Relaxed structures from a DFT study of these cases:
- pseudomorphic Zn on Al(111)
- Zn (P63/mmc)

They can include metastable forms and reference structures, such as a clean host or a free molecule. Learned potentials proposed many of the starting structures, and made any amorphous part.

Whole layers (Al8Zn), relaxed in r2SCAN+rVV10 with the first 2 atoms held:
9
Lattice="2.821 0 0 1.4105 2.4431 0 0 0 38.1" pbc="T T F"
Al 1.41 0.814 2
Al 2.821 1.629 4.303
Al 2.821 0.001 6.604
Al 1.41 0.815 8.917
Al 2.821 1.63 11.222
Al 2.821 0.002 13.535
Al 1.41 0.817 15.837
Al 2.821 1.631 18.141
Zn 2.821 0.003 20.377

Whole layers (Al8Zn), relaxed in r2SCAN+rVV10 with the first 2 atoms held:
9
Lattice="2.821 0 0 1.4105 2.4431 0 0 0 38.1" pbc="T T F"
Al 1.41 0.814 2
Al 2.821 1.629 4.303
Al 0 0 6.605
Al 1.41 0.815 8.919
Al 2.821 1.629 11.226
Al 0 0 13.539
Al 1.411 0.815 15.842
Al 2.821 1.629 18.158
Zn 1.41 0.814 20.431

Whole layers (Al8Zn), relaxed in PBEsol with the first 2 atoms held:
9
Lattice="2.8386 0 0 1.4193 2.4583 0 0 0 38.337" pbc="T T F"
Al 1.419 0.819 2.012
Al 2.839 1.639 4.33
Al 0 0 6.641
Al 1.419 0.819 8.968
Al 2.839 1.639 11.289
Al 0 0 13.614
Al 1.419 0.82 15.927
Al 2.839 1.639 18.241
Zn 0 0 20.477

Whole layers (Al8Zn), relaxed in rev-vdW-DF2 with the first 2 atoms held:
9
Lattice="2.8594 0 0 1.4297 2.4763 0 0 0 38.6185" pbc="T T F"
Al 1.43 0.826 2.027
Al 2.859 1.651 4.362
Al 1.43 2.475 6.686
Al 1.43 0.822 9.03
Al 2.859 1.646 11.369
Al 1.43 2.47 13.71
Al 1.43 0.818 16.038
Al 2.859 1.642 18.369
Zn 1.43 2.466 20.671

Whole layers (Al8Zn), relaxed in RPBE with the first 2 atoms held:
9
Lattice="2.8748 0 0 1.4374 2.4897 0 0 0 38.8269" pbc="T T F"
Al 1.437 0.83 2.038
Al 2.875 1.66 4.385
Al 2.875 0.001 6.725
Al 1.437 0.831 9.082
Al 2.875 1.661 11.432
Al 2.875 0.002 13.787
Al 1.437 0.832 16.131
Al 2.875 1.663 18.48
Zn 2.875 0.003 20.823

Whole layers (Al8Zn2), relaxed in r2SCAN+rVV10 with the first 2 atoms held:
10
Lattice="2.821 0 0 1.4105 2.4431 0 0 0 38.1" pbc="T T F"
Al 1.41 0.814 2
Al 2.821 1.629 4.303
Al 0 0 6.602
Al 1.41 0.815 8.911
Al 2.821 1.629 11.215
Al 2.821 0.001 13.522
Al 1.41 0.815 15.827
Al 2.821 1.63 18.115
Zn 2.821 0.001 20.33
Zn 1.41 0.816 22.524

Whole layers (Al8Zn2), relaxed in r2SCAN+rVV10 with the first 2 atoms held:
10
Lattice="2.821 0 0 1.4105 2.4431 0 0 0 38.1" pbc="T T F"
Al 1.41 0.814 2
Al 2.821 1.629 4.303
Al 1.411 2.443 6.602
Al 1.41 0.814 8.91
Al 2.821 1.628 11.214
Al 1.411 2.442 13.521
Al 1.41 0.813 15.823
Al 2.821 1.628 18.117
Zn 0 0 20.323
Zn 2.821 1.63 22.505

Whole layers (Al8Zn2), relaxed in PBEsol with the first 2 atoms held:
10
Lattice="2.8386 0 0 1.4193 2.4583 0 0 0 38.337" pbc="T T F"
Al 1.419 0.819 2.012
Al 2.839 1.639 4.33
Al 0 0 6.638
Al 1.419 0.819 8.958
Al 2.839 1.638 11.275
Al 1.42 2.458 13.594
Al 1.42 0.819 15.909
Al 2.839 1.638 18.206
Zn 1.42 2.457 20.416
Zn 1.42 0.818 22.587

Whole layers (Al8Zn2), relaxed in rev-vdW-DF2 with the first 2 atoms held:
10
Lattice="2.8594 0 0 1.4297 2.4763 0 0 0 38.6185" pbc="T T F"
Al 1.43 0.826 2.027
Al 2.859 1.651 4.362
Al 1.43 2.476 6.682
Al 1.43 0.824 9.018
Al 2.859 1.649 11.352
Al 1.43 2.474 13.685
Al 1.43 0.822 16.014
Al 2.859 1.647 18.327
Zn 1.43 2.471 20.58
Zn 1.43 0.819 22.835

Whole layers (Al8Zn2), relaxed in RPBE with the first 2 atoms held:
10
Lattice="2.8748 0 0 1.4374 2.4897 0 0 0 38.8269" pbc="T T F"
Al 1.437 0.83 2.038
Al 2.875 1.66 4.385
Al 0 0 6.72
Al 1.437 0.83 9.071
Al 2.875 1.66 11.418
Al 0 0 13.765
Al 1.437 0.83 16.111
Al 2.875 1.66 18.443
Zn 0 0 20.745
Zn 1.437 0.83 23.091

Whole layers (Al8Zn3), relaxed in r2SCAN+rVV10 with the first 2 atoms held:
11
Lattice="2.821 0 0 1.4105 2.4431 0 0 0 38.1" pbc="T T F"
Al 1.41 0.814 2
Al 2.821 1.629 4.303
Al 0 0 6.599
Al 1.411 0.814 8.906
Al 2.821 1.628 11.212
Al 1.411 2.442 13.511
Al 1.411 0.814 15.815
Al 2.821 1.627 18.102
Zn 1.41 2.442 20.314
Zn 1.411 0.813 22.464
Zn 2.821 1.627 24.657

Whole layers (Al8Zn3), relaxed in r2SCAN+rVV10 with the first 2 atoms held:
11
Lattice="2.821 0 0 1.4105 2.4431 0 0 0 38.1" pbc="T T F"
Al 1.41 0.814 2
Al 2.821 1.629 4.303
Al 1.411 2.443 6.599
Al 1.411 0.814 8.906
Al 2.821 1.627 11.211
Al 1.411 2.442 13.511
Al 1.411 0.812 15.815
Al 2.821 1.627 18.102
Zn 1.41 2.44 20.31
Zn 1.41 0.811 22.449
Zn 1.41 2.44 24.63

Whole layers (Al8Zn3), relaxed in PBEsol with the first 2 atoms held:
11
Lattice="2.8386 0 0 1.4193 2.4583 0 0 0 38.337" pbc="T T F"
Al 1.419 0.819 2.012
Al 2.839 1.639 4.33
Al 1.419 2.458 6.634
Al 1.419 0.819 8.952
Al 2.838 1.638 11.269
Al 1.419 2.457 13.579
Al 1.419 0.817 15.892
Al 2.838 1.636 18.188
Zn 1.419 2.455 20.39
Zn 1.418 0.816 22.512
Zn 1.418 2.455 24.672

Whole layers (Al8Zn3), relaxed in rev-vdW-DF2 with the first 2 atoms held:
11
Lattice="2.8594 0 0 1.4297 2.4763 0 0 0 38.6185" pbc="T T F"
Al 1.43 0.826 2.027
Al 2.859 1.651 4.362
Al 2.859 0.001 6.679
Al 1.43 0.827 9.013
Al 2.859 1.653 11.347
Al 2.859 0.003 13.672
Al 1.43 0.829 15.998
Al 2.859 1.655 18.309
Zn 2.859 0.006 20.552
Zn 1.43 0.833 22.733
Zn 2.859 0.008 24.973

Whole layers (Al8Zn3), relaxed in RPBE with the first 2 atoms held:
11
Lattice="2.8748 0 0 1.4374 2.4897 0 0 0 38.8269" pbc="T T F"
Al 1.437 0.83 2.038
Al 2.875 1.66 4.385
Al 0 0 6.718
Al 1.437 0.83 9.067
Al 2.875 1.66 11.416
Al 2.875 0 13.756
Al 1.437 0.83 16.097
Al 2.874 1.66 18.428
Zn 2.874 0 20.721
Zn 1.437 0.83 22.989
Zn 2.874 0 25.316

Whole layers (Al8Zn), relaxed in r2SCAN+rVV10 with the first 2 atoms held:
9
Lattice="2.821 0 0 1.4105 2.4431 0 0 0 38.1" pbc="T T F"
Al 1.41 0.814 2
Al 2.821 1.629 4.303
Al 1.411 2.443 6.606
Al 1.411 0.813 8.917
Al 2.821 1.627 11.23
Al 1.411 2.441 13.538
Al 1.41 0.811 15.84
Zn 2.821 1.626 18.057
Al 1.41 2.44 20.319

Whole layers (Al8Zn), relaxed in r2SCAN+rVV10 with the first 2 atoms held:
9
Lattice="2.821 0 0 1.4105 2.4431 0 0 0 38.1" pbc="T T F"
Al 1.41 0.814 2
Al 2.821 1.629 4.303
Al 0 0 6.607
Al 1.411 0.815 8.919
Al 2.821 1.629 11.232
Al 2.821 0.001 13.539
Al 1.411 0.816 15.845
Zn 2.821 1.63 18.054
Al 1.41 0.816 20.326

Whole layers (Al8Zn), relaxed in PBEsol with the first 2 atoms held:
9
Lattice="2.8386 0 0 1.4193 2.4583 0 0 0 38.337" pbc="T T F"
Al 1.419 0.819 2.012
Al 2.839 1.639 4.33
Al 1.419 2.458 6.643
Al 1.419 0.819 8.968
Al 2.839 1.637 11.297
Al 1.419 2.457 13.614
Al 1.42 0.817 15.926
Zn 2.839 1.636 18.137
Al 1.42 2.455 20.391

Whole layers (Al8Zn), relaxed in rev-vdW-DF2 with the first 2 atoms held:
9
Lattice="2.8594 0 0 1.4297 2.4763 0 0 0 38.6185" pbc="T T F"
Al 1.43 0.826 2.027
Al 2.859 1.651 4.362
Al 2.859 0.002 6.688
Al 1.43 0.828 9.028
Al 2.859 1.655 11.373
Al 2.859 0.006 13.703
Al 1.43 0.832 16.03
Zn 2.859 1.659 18.277
Al 2.859 0.008 20.572

Whole layers (Al8Zn), relaxed in RPBE with the first 2 atoms held:
9
Lattice="2.8748 0 0 1.4374 2.4897 0 0 0 38.8269" pbc="T T F"
Al 1.437 0.83 2.038
Al 2.875 1.66 4.385
Al 1.437 2.489 6.726
Al 1.437 0.829 9.08
Al 2.875 1.658 11.438
Al 1.437 2.488 13.784
Al 1.437 0.829 16.129
Zn 2.875 1.659 18.423
Al 1.437 2.488 20.756
